Relaxed surfaces of Hf3AlO (Cmcm)

Miller indices refer to the conventional cell with roughly a = 3.3 Å, b = 11.4 Å, c = 8.9 Å. A slab's termination, or an adsorbate's site, needn't be the most stable one. Unless it was free, the lattice is the bulk crystal's, which may come from another functional.

A (010) slab (12 Al, 36 Hf and 12 O atoms), relaxed in r2SCAN:
60
Lattice="6.5859 0 0 0 8.7957 0 0 0 32.0657" pbc="T T F"
O -0.001 4.53 7.78
O -0.001 8.664 7.78
Hf 6.584 6.597 7.99
Hf 3.294 6.597 8.381
Hf 1.601 0.335 8.984
Hf 4.985 0.337 8.987
Hf 1.601 4.063 8.984
Hf 4.985 4.061 8.987
Al 0.004 2.199 10.423
Al 3.289 2.199 10.406
Al 1.487 6.597 10.378
Al 5.099 6.597 10.38
Hf 3.293 4.845 11.59
Hf 3.293 8.349 11.59
Hf 0.001 4.71 11.714
Hf 0.001 8.483 11.714
Hf 1.657 2.199 12.698
Hf 4.93 2.199 12.69
O 1.681 0.011 13.19
O 4.905 0.014 13.189
O 1.681 4.387 13.19
O 4.905 4.383 13.189
Hf 1.643 6.597 13.666
Hf 4.943 6.597 13.662
Hf 3.295 0.403 14.741
Hf 3.295 3.995 14.741
Hf 6.582 0.409 14.751
Hf 6.582 3.989 14.751
Al 3.298 6.597 15.93
Al 6.581 6.597 15.937
Al 1.651 2.199 16.128
Al 4.934 2.199 16.135
Hf 1.65 4.807 17.315
Hf 4.937 4.801 17.325
Hf 1.65 8.387 17.315
Hf 4.937 8.392 17.325
Hf 0.003 2.199 18.4
Hf 3.289 2.199 18.404
O 3.327 4.412 18.877
O 6.551 4.409 18.876
O 3.327 8.781 18.877
O 6.551 8.784 18.876
Hf 3.303 6.597 19.376
Hf 6.576 6.597 19.367
Hf 1.646 0.312 20.351
Hf 1.646 4.085 20.351
Hf 4.939 0.447 20.476
Hf 4.939 3.951 20.476
Al 1.642 6.597 21.643
Al 0.159 2.199 21.688
Al 3.134 2.199 21.686
Al 4.943 6.597 21.66
Hf 0.046 4.733 23.081
Hf 3.247 4.735 23.079
Hf 0.046 8.461 23.081
Hf 3.247 8.459 23.079
Hf 4.939 2.199 23.684
Hf 1.649 2.199 24.076
O 1.647 0.132 24.286
O 1.647 4.266 24.286

A (010) slab (6 Al, 18 Hf and 6 O atoms), relaxed in r2SCAN with the first 13 atoms held:
30
Lattice="3.2929 0 0 0 8.7957 0 0 0 30.9999" pbc="T T F"
Hf 0 4.803 12.123
Hf 0 8.39 12.123
Hf 1.646 2.199 13.189
O 1.646 0 13.68
O 1.646 4.398 13.68
Hf 1.646 6.597 14.171
Hf 0 0.405 15.237
Hf 0 3.992 15.237
Al 0 6.597 16.429
Al 1.646 2.199 16.619
Hf 1.646 4.803 17.811
Hf 1.646 8.39 17.811
Hf 0 2.199 18.877
Hf 0 2.199 7.67
O 0 0.106 8.094
O 0 4.291 8.094
Hf 0 6.597 8.509
Hf 1.646 0.357 9.514
Hf 1.646 4.041 9.514
Al 1.646 6.597 10.738
Al 0 2.199 10.906
O 0 0.04 19.385
O 0 4.358 19.385
Hf 0 6.597 19.836
Hf 1.646 0.389 20.971
Hf 1.646 4.009 20.971
Al 1.646 6.597 22.036
Al 0 2.199 22.523
Hf 0 4.926 23.421
Hf 0 8.267 23.421

A (130) slab (10 Al, 30 Hf and 10 O atoms), relaxed in r2SCAN:
50
Lattice="7.5338 0 0 0 8.7957 0 0 0 26.0647" pbc="T T F"
Al 2.231 6.597 7.347
Hf 7.525 4.841 7.934
Hf 4.956 6.597 7.931
Hf 7.525 8.353 7.934
O 5.351 0.017 8.008
O 5.351 4.381 8.008
Al 0.978 2.199 8.212
Hf 3.18 0.396 8.358
Hf 3.18 4.002 8.358
Hf 5.711 2.199 8.526
Al 0.021 6.597 10.056
Hf 2.83 6.597 10.17
Hf 5.453 4.794 10.373
Hf 5.453 8.4 10.373
O 3.166 0.03 10.541
O 3.166 4.368 10.541
Hf 0.922 0.452 10.675
Hf 0.922 3.946 10.675
Hf 3.605 2.199 10.851
Al 6.344 2.199 11.193
Al 5.43 6.597 12.497
Hf 0.692 6.597 12.738
Hf 3.304 4.794 12.79
Hf 3.304 8.399 12.79
O 1.057 0 13.032
O 1.057 4.398 13.032
Hf 6.343 0.396 13.275
Hf 1.422 2.199 13.327
Hf 6.343 4.001 13.275
Al 4.218 2.199 13.568
Al 3.304 6.597 14.871
Hf 6.043 6.597 15.214
Hf 1.192 4.85 15.389
Hf 1.192 8.343 15.389
O 6.482 4.428 15.523
O 6.482 8.766 15.523
Hf 4.195 0.396 15.692
Hf 4.195 4.002 15.692
Hf 6.817 2.199 15.895
Al 2.092 2.199 16.009
Hf 3.937 6.597 17.538
Hf 6.467 4.794 17.707
Hf 6.467 8.4 17.707
Al 1.136 6.597 17.853
Hf 2.123 0.443 18.131
Hf 4.691 2.199 18.134
Hf 2.123 3.955 18.131
O 4.296 4.414 18.056
O 4.296 8.779 18.056
Al 7.417 2.199 18.718

A (001) slab (4 Al, 12 Hf and 4 O atoms), relaxed in r2SCAN with the first 10 atoms held:
20
Lattice="3.2929 0 0 1.6465 5.6886 0 0 0 30.7978" pbc="T T F"
Al 3.293 2.939 11.898
Hf 1.646 5.197 11.898
Hf 1.646 1.557 13.691
O 0 0 14.097
Hf 3.293 4.132 14.502
Hf 3.293 0.491 16.296
Al 1.646 2.75 16.296
Hf 3.293 4.132 18.089
O 0 0 18.495
Hf 1.646 1.557 18.9
Al 1.646 2.819 7.33
Hf 3.293 0.507 7.615
Hf 3.293 4.093 9.274
O 1.646 5.675 9.732
Hf 1.646 1.559 10.102
Al 3.293 2.917 20.701
Hf 1.646 5.227 20.722
Hf 1.646 1.575 22.556
O 3.293 0.037 23.058
Hf 3.293 4.209 23.165

A (131) slab (10 Al, 30 Hf and 10 O atoms), relaxed in r2SCAN with the first 20 atoms held:
50
Lattice="7.5338 0 0 2.159 9.1403 0 0 0 26.3795" pbc="T T F"
Hf 7.63 7.458 11.053
O 5.375 7.788 11.377
Hf 3.12 8.117 11.702
Hf 3.587 0.676 12.285
Al 6.371 0.611 12.514
Hf 5.471 3.33 12.47
O 3.216 2.879 12.574
Al 7.594 5.147 12.633
Hf 0.961 2.429 12.677
Hf 2.845 5.083 12.862
Hf 5.471 6.782 13.446
O 3.216 7.111 13.77
Hf 8.494 7.441 14.094
Hf 1.428 -0.001 14.678
Hf 3.312 2.653 14.863
Al 6.371 9.075 14.907
O 1.057 2.203 14.966
Al 5.435 4.471 15.026
Hf 6.335 1.752 15.07
Hf 8.22 4.406 15.255
Al 3.285 2.041 7.606
Hf 7.998 2.1 7.715
O 7.565 4.261 7.687
Al 4.431 6.575 7.671
Hf 2.237 4.668 7.793
Hf 5.342 3.904 8.043
Hf 7.163 6.37 8.222
Hf 2.226 8.123 8.694
O 7.527 8.367 8.971
Hf 5.305 8.805 9.317
Hf 5.762 1.298 9.686
Hf 7.602 3.97 10.118
Al 0.995 1.244 10.188
Hf 3.117 3.095 10.244
O 5.341 3.536 10.216
Al 2.189 5.814 10.271
Hf 4.996 5.787 10.441
Hf 3.333 6.07 15.93
O 8.643 6.424 16.145
Hf 6.34 6.818 16.544
Hf 8.991 8.478 16.991
Hf 1.059 2.006 17.166
Hf 4.248 1.079 17.391
O 6.432 1.469 17.442
Al 4.185 8.457 17.369
Hf 6.078 3.683 17.501
Al 3.241 3.693 17.749
Hf 8.52 5.436 18.083
O 6.385 5.534 18.516
Hf 4.363 6.018 18.691
